Relaxed structures: amorphous As18Ge17Se65

A learned potential made each cell by melting and quenching, and set its density. DFT then relaxed only the atoms.

A cell of the glass (As14Ge14Se52), relaxed in r2SCAN-D3:
80
Lattice="13.6489 0 0 0 13.6489 0 0 0 13.6489" pbc="T T T"
Se 7.271 2.293 0.224
Se 11.242 2.446 0.934
Ge 9.202 1.329 1.163
Se 2.553 1.256 1.302
Se 2.527 4.978 1.446
Se 12.304 5.994 1.6
Se 4.907 7.646 1.56
As 1.18 3.083 2.095
Se 8.73 7.271 2.075
As 8.473 4.897 2.239
Ge 10.899 4.294 2.429
Se 0.593 8.762 2.492
Se 12.321 10.059 2.462
Se 5.294 11.175 2.701
Se 5.285 3.007 2.982
Se 12.17 13.462 3.093
As 6.632 7.704 3.223
Se 7.216 10.088 3.4
Se 2.071 11.905 3.395
As 0.01 6.594 3.505
Se 8.649 0.901 3.611
As 3.643 10.299 4.24
Ge 10.989 1.264 4.537
Ge 7.124 2.701 4.463
Se 1.705 3.05 4.461
Se 3.698 6.356 4.518
As 12.569 11.446 4.458
Se 11.599 3.54 4.604
Se 8.198 4.785 4.64
Ge 3.887 3.974 4.656
Se 11.926 7.04 5.076
As 3.014 13.457 5.079
Se 10.308 10.958 5.165
Se 3.986 11.588 6.252
Se 1.194 0.395 6.54
Se 6.258 1.792 6.486
Se 1.394 8.73 6.587
Ge 2.828 6.851 6.701
Se 11.005 0.886 6.857
Se 4.834 3.627 6.853
As 6.491 6.67 6.889
Ge 13.347 7.085 7.01
Ge 10.109 12.341 7.062
Se 7.734 12.383 7.07
Se 1.193 5.25 7.374
Se 7.902 8.542 7.409
Se 9.426 4.625 7.563
Se 0.801 11.963 7.643
Se 4.556 7.317 8.232
Se 11.761 7.558 8.663
As 7.563 5.462 8.818
Se 12.637 3.775 9.036
Se 10.895 11.439 9.073
Se 4.891 11.924 9.433
Ge 7.184 12.496 9.359
As 10.304 3.385 9.475
As 13.043 12.581 9.485
Se 8.235 7.655 9.595
Ge 12.301 5.838 10.28
Se 7.597 0.972 10.355
Se 13.609 10.541 10.627
Se 8.013 10.863 10.887
As 5.044 4.918 10.985
Se 10.217 5.055 11.205
Se 2.854 6.022 11.297
Se 2.253 13.411 11.335
Ge 5.683 10.996 11.468
Se 0.002 6.619 11.925
Se 4.502 9.011 11.89
Se 4.355 2.962 12.222
Se 0.384 3.181 12.452
Se 6.714 5.955 12.476
As 1.129 11.566 12.456
Ge 7.343 0.251 12.608
Ge 2.468 4.281 12.81
Ge 1.163 1.016 13.024
Se 5.491 12.588 13.232
As 6.272 8.147 13.296
Se 13.077 13.08 13.334
Se 9.315 12.972 13.611

A cell of the glass (As14Ge13Se51), relaxed in r2SCAN-D3:
78
Lattice="13.5377 0 0 0 13.5377 0 0 0 13.5377" pbc="T T T"
Se 10.18 2.485 0.028
Ge 3.488 1.443 0.223
Se 0.942 5.327 0.379
Se 13.084 10.967 0.609
Se 4.703 13.057 0.604
Se 1.191 1.158 0.892
As 9.096 4.444 1.004
Se 3.642 7.172 1.136
Se 4.045 3.525 1.16
As 1.503 9.726 1.212
Ge 7.982 10.514 1.374
Se 5.706 9.904 1.499
Se 9.613 8.813 1.591
Se 11.15 5.389 1.834
Se 8.502 12.668 1.898
Se 7.13 1.946 2.581
Se 6.634 6.326 2.64
As 6.164 13.306 2.804
Se 0.569 8.547 3.105
Ge 2.585 7.257 3.236
As 5.1 3.072 3.284
Ge 5.953 8.5 3.42
Se 3.827 1.099 3.822
Ge 9.289 8.222 3.886
Se 2.356 4.998 3.969
Se 8.451 6.019 4.112
Se 0.709 13.076 4.067
Se 3.983 8.502 4.727
Se 7.571 9.573 4.796
Se 10.274 11.965 5.068
Se 11.218 8.35 5.182
As 2.089 11.539 5.226
Ge 12.5 12.66 5.633
Se 6.658 12.971 5.57
As 4.819 0.703 6.093
Se 6.483 4.078 6.14
Ge 1.569 4.991 6.198
Se 12.875 4.188 6.279
As 10.467 10.208 6.597
Se 13.347 10.59 6.625
Se 3.05 12.766 7.024
Se 1.171 7.14 7.092
Se 2.692 3.268 7.413
As 6.206 7.342 7.357
As 7.711 2.442 7.451
As 12.498 6.191 7.569
Se 12.632 0.371 7.692
Se 5.23 9.535 7.814
Ge 4.882 4.05 7.901
Se 9.242 4.001 8.494
As 0.234 12.009 8.601
Se 8.212 7.777 8.721
Se 4.662 6.207 8.829
Se 8.266 11.823 8.947
Se 5.934 2.297 9.138
Se 11.831 8.779 9.212
Ge 7.079 9.782 9.233
Se 10.139 2.245 9.74
Se 12.854 5.266 9.804
Se 12.139 10.927 10.128
As 2.364 0.741 10.272
Ge 13.164 7.452 10.668
Se 0.245 1.843 10.867
Se 1.898 8.007 11.09
As 9.003 12.422 11.158
Se 3.645 2.313 11.533
Se 6.217 9.806 11.457
Se 12.421 0.096 11.574
Se 2.291 12.247 11.569
Ge 8.719 2.318 11.707
Se 7.254 4.2 11.727
Se 7.302 0.387 11.867
Se 8.364 10.248 12.271
Se 8.833 5.74 12.52
Se 12.125 7.701 12.805
Ge 0.592 12.855 13.1
As 12.187 5.288 13.204
Ge 1.417 7.609 13.422

A cell of the glass (As14Ge13Se50), relaxed in r2SCAN-D3:
77
Lattice="13.4755 0 0 0 13.4755 0 0 0 13.4755" pbc="T T T"
Se 7.116 7.544 0.329
Ge 6.718 9.894 0.379
As 7.746 1.529 1.007
Se 7.026 3.855 1.008
Se 4.512 10.075 1.219
Se 5.351 0.445 1.638
Se 8.647 10.495 1.636
Se 10.812 7.213 1.752
Se 0.439 5.623 1.865
Ge 8.672 8.151 2.024
Se 12.32 2.096 2.612
Se 10.2 5.178 2.821
As 3.155 0.287 3.124
Se 8.497 1.459 3.2
Ge 12.408 4.379 3.257
Se 4.488 6.375 3.298
As 1.333 7.284 3.312
Se 2.398 11.466 3.354
As 5.858 8.324 3.713
Ge 6.416 0.267 3.769
Se 7.996 7.398 4.18
Se 12.89 8.435 4.35
Se 11.913 12.172 4.255
Se 6.834 11.45 4.533
Se 2.857 3.732 4.617
Ge 12.283 1.009 4.734
As 5.136 4.479 4.678
Ge 0.728 12.009 4.986
Ge 1.553 5.653 5.142
Se 4.371 0.689 5.161
Se 1.003 0.808 5.636
Se 12.914 4.632 5.551
As 4.748 11.398 5.723
Se 4.945 8.766 5.93
Se 10.774 2.02 6.262
Ge 0.354 8.624 6.514
As 9.561 13.456 6.739
Se 4.987 5.242 6.958
Se 1.248 10.791 6.988
Se 2.033 6.971 7.056
Se 8.73 5.414 7.208
Se 6.708 2.141 7.256
Se 8.776 9.305 7.436
Ge 6.458 9.402 7.784
Se 12.075 8.197 8.06
Se 5.449 11.477 8.103
As 6.83 4.354 8.22
Se 11.105 12.298 8.163
Se 8.245 0.894 8.523
As 13.259 1.623 8.626
Ge 8.49 7.274 8.684
Se 12.607 3.883 9.189
Se 6.249 7.73 9.444
As 0.139 8.861 9.802
Se 11.706 0.267 9.939
Se 1.883 1.465 9.871
Se 3.459 4.748 10.098
Se 10.008 7.131 10.448
As 2.939 7.085 10.642
Se 2.933 10.379 10.829
Se 9.226 3.299 10.924
Se 0.582 6.895 11.067
Se 11.998 9.971 11.221
Ge 11.539 3.448 11.265
As 1.175 3.111 11.504
As 1.21 11.989 11.515
Se 6.471 11.286 11.957
As 9.222 5.454 12.074
Se 6.26 3.905 12.259
Se 12.771 1.782 12.433
Ge 4.01 4.586 12.398
Ge 4.183 11.221 12.643
Se 11.525 5.268 12.759
Se 3.683 6.87 12.946
Se 13.388 10.578 12.998
Se 2.771 13.059 13.043
Se 2.641 2.97 13.448

A cell of the glass (As14Ge13Se50), relaxed in r2SCAN-D3:
77
Lattice="13.4755 0 0 0 13.4755 0 0 0 13.4755" pbc="T T T"
Ge 6.538 8.437 0.076
As 13.146 12.017 0.229
Se 8.009 12.474 0.244
As 2.161 4.11 0.315
Se 4.561 4.386 0.407
As 9.7 3.42 0.571
Ge 7.161 1.173 0.757
Se 4.942 10.029 0.942
Se 4.858 0.423 1.336
Se 6.772 6.859 1.786
Se 11.394 4.354 2.025
Se 2.819 7.551 2.004
Ge 4.61 5.963 2.127
Se 12.516 8.77 2.11
Se 8.31 2.444 2.336
As 13.017 2.563 2.37
Se 12.526 11.112 2.441
Se 11.714 0.638 3.139
Se 2.685 11.618 3.217
Se 1.373 6.288 3.409
As 10.053 6.983 3.446
Ge 4.711 12.751 3.55
Se 6.779 11.654 3.821
Se 9.028 9.139 3.894
As 1.77 0.347 4.024
Se 4.662 4.651 4.09
Ge 13.353 7.98 4.211
Se 0.34 3.365 4.479
Se 8.325 5.732 4.647
Se 3.944 0.921 5.033
Se 5.316 8.381 5.158
Se 11.637 6.738 5.268
Ge 7.628 7.883 5.338
As 11.871 0.499 5.515
As 11.753 2.994 5.629
Se 7.581 1.363 5.65
Ge 4.523 6.243 5.831
Se 0.637 9.599 5.777
Ge 7.42 12.513 5.957
Se 0.676 13.422 6.081
Se 9.514 11.6 6.553
Se 2.382 6.384 6.798
Se 8.34 8.019 7.637
As 12.523 9.17 7.565
Se 6.1 11.517 7.649
Se 5.606 5.338 7.724
Se 12.727 3.394 7.776
Ge 8.032 1.941 7.934
Se 8.837 4.172 7.918
Ge 8.143 10.326 8.013
Se 2.956 3.419 8.858
As 3.5 5.732 8.889
Se 0.047 7.368 8.858
Se 13.474 11.04 8.862
Se 9.914 0.904 8.994
Ge 10.701 3.164 8.969
Se 5.972 1.619 9.051
Se 1.26 0.65 9.791
Se 8.725 10.644 10.273
As 1.373 3.171 10.636
Se 12.606 0.565 10.739
Se 12.192 7.942 10.701
As 7.013 0.343 10.803
Se 11.082 4.25 11.005
As 8.556 8.357 11.047
Ge 12.991 10.164 11.026
Se 6.17 7.894 11.289
Se 4.966 12.543 11.263
Se 1.52 5.427 11.955
As 12.514 2.572 12.095
Se 6.807 2.306 12.215
Se 11.307 11.154 12.379
Se 2.406 2.068 12.487
Se 1.254 10.548 12.622
Se 10.756 1.372 13.356
Se 8.813 9.048 13.381
Ge 5.701 12.001 13.408

A cell of the glass (As14Ge14Se52), relaxed in r2SCAN-D3:
80
Lattice="13.6489 0 0 0 13.6489 0 0 0 13.6489" pbc="T T T"
Se 2.178 5.845 0.396
As 12.644 1.554 0.459
Se 2.846 2.13 0.521
Se 6.71 6.369 0.675
Ge 10.162 5.129 0.889
Ge 4.926 1.012 0.984
As 0.072 12.868 1.07
Se 12.057 11.145 1.213
As 13.636 5.934 1.464
Se 6.342 2.752 1.73
Se 8.274 11.927 1.826
Ge 10.434 12.808 1.77
Se 1.449 9.365 1.907
Se 10.497 7.145 2.129
Se 4.659 12.948 2.619
Se 9.799 3.711 2.796
As 3.601 8.745 2.862
Se 0.232 4.123 3.029
As 8.384 9.833 3.139
Se 1.14 13.319 3.184
Se 11.173 0.382 3.665
Ge 10.67 5.579 3.938
As 2.598 6.86 4.064
Se 4.544 5.425 4.31
As 12.84 12.45 4.378
As 5.028 0.605 4.578
Se 10.297 10.017 4.6
Se 12.872 5.293 4.79
Se 6.811 10.242 4.96
Se 2.707 1.325 5.173
Se 3.1 8.933 5.165
Se 7.442 6.041 5.412
Se 9.715 6.423 5.926
Se 8.768 2.519 6.095
Se 4.707 12.388 6.098
Ge 8.725 10.413 6.359
Se 13.126 13.625 6.46
Ge 4.115 4.932 6.578
Se 1.814 4.514 6.927
Ge 7.508 4.259 7.033
Se 3.113 0.172 7.204
Se 8.88 12.584 7.192
Se 5.42 3.138 7.333
Se 0.2 11.82 7.751
As 10.181 1.742 7.883
Se 11.882 10.471 7.964
Se 11.705 3.569 8.085
Se 4.385 6.754 8.098
Se 8.893 8.782 8.077
Ge 2.136 6.207 8.566
Se 0.948 8.245 8.642
As 10.653 12.37 8.84
Se 8.154 5.302 9.08
Se 6.643 0.329 9.224
Ge 10.424 4.784 9.631
Se 11.291 6.983 9.797
Se 8.784 1.769 9.966
Ge 8.239 9.779 10.171
Se 3.079 0.911 10.313
Se 5.904 10.195 10.298
Ge 13.563 7.144 10.497
Se 1.333 5.26 10.599
Se 9.552 11.623 10.807
Ge 5.373 1.167 10.97
Se 10.372 3.292 11.426
As 5.277 8.145 11.464
Se 5.643 3.416 11.695
Se 13.47 1.639 11.868
Se 8.847 8.193 11.866
Ge 1.976 0.815 12.403
Se 13.402 8.498 12.442
Se 3.7 9.404 12.788
Se 5.771 13.374 12.85
As 8.275 5.163 12.906
As 7.437 2.834 13.182
Se 1.716 12.203 13.162
As 6.913 8.546 13.271
Se 12.291 4.734 13.445
Ge 1.841 8.141 13.548
Se 10.447 0.71 13.609

A cell of the glass (As14Ge13Se51), relaxed in r2SCAN-D3:
78
Lattice="13.5377 0 0 0 13.5377 0 0 0 13.5377" pbc="T T T"
Se 7.517 6.853 0.122
Ge 5.42 7.942 0.109
Se 13.513 0.097 0.536
Se 0.184 6.959 0.619
Se 3.969 1.243 0.72
Se 12.406 8.835 1.002
Se 2.381 9.974 1.252
Se 8.466 10.229 1.281
Se 7.95 1.568 2.209
As 7.758 8.084 2.2
As 0.219 10.462 2.178
Se 5.548 4.438 2.36
Se 5.363 8.483 2.396
Ge 4.114 2.577 2.703
Se 1.795 3.104 2.738
Se 10.829 12.613 2.943
Se 8.986 5.081 2.976
Se 12.269 5.798 3.27
Ge 9.327 10.832 3.379
Se 11.587 2.402 3.564
As 7.334 3.426 3.643
Ge 9.701 1.018 3.725
Se 2.46 6.956 3.951
Se 10.553 8.917 4.079
Se 4.803 1.142 4.468
As 10.716 4.431 4.549
Se 0.263 10.055 4.582
Ge 0.566 5.745 4.764
Se 4.185 10.377 4.831
Se 1.236 3.44 5.003
Se 7.791 11.353 5.065
Ge 2.267 9.004 5.169
Se 8.528 1.32 5.803
As 4.055 4.667 6.015
Se 3.289 12.133 6.127
Se 8.21 7.744 6.355
As 10.325 8.888 6.436
Ge 4.288 2.277 6.543
Se 6.403 5.053 6.507
Se 11.272 12.36 6.69
Se 13.277 6.35 6.863
As 9.234 11.056 6.949
Ge 10.12 0.721 7.49
Se 2.086 8.772 7.557
Se 2.475 1.362 7.82
Se 11.352 2.648 8.045
Se 5.981 1.562 8.056
Ge 3.047 10.861 8.119
As 0.946 4.661 8.154
Se 3.24 5.365 8.156
Ge 8.194 7.043 8.618
As 9.26 3.73 8.761
Se 6.491 5.397 8.844
Se 5.301 10.88 8.935
Se 10.247 5.89 9.113
Se 1.439 12.152 9.315
Se 8.903 13.259 9.308
As 4.164 0.946 9.541
Se 0.574 5.93 10.177
As 5.456 8.867 10.219
Se 7.892 8.716 10.258
Se 12.846 1.132 10.745
Se 3.903 2.995 10.882
Se 1.702 8.98 11.018
Ge 8.661 1.056 11.246
Se 9.178 3.346 11.163
Se 12.681 4.525 11.387
Se 12.233 10.982 11.49
As 1.103 11.234 11.536
Se 6.399 0.45 11.838
Ge 11.966 13.166 12.335
As 1.076 1.447 12.364
Se 5.401 9.951 12.38
As 5.407 2.48 12.696
Se 3.67 6.483 13.034
Se 9.731 13.482 13.055
Se 0.374 3.682 13.153
Ge 1.985 8.172 13.246
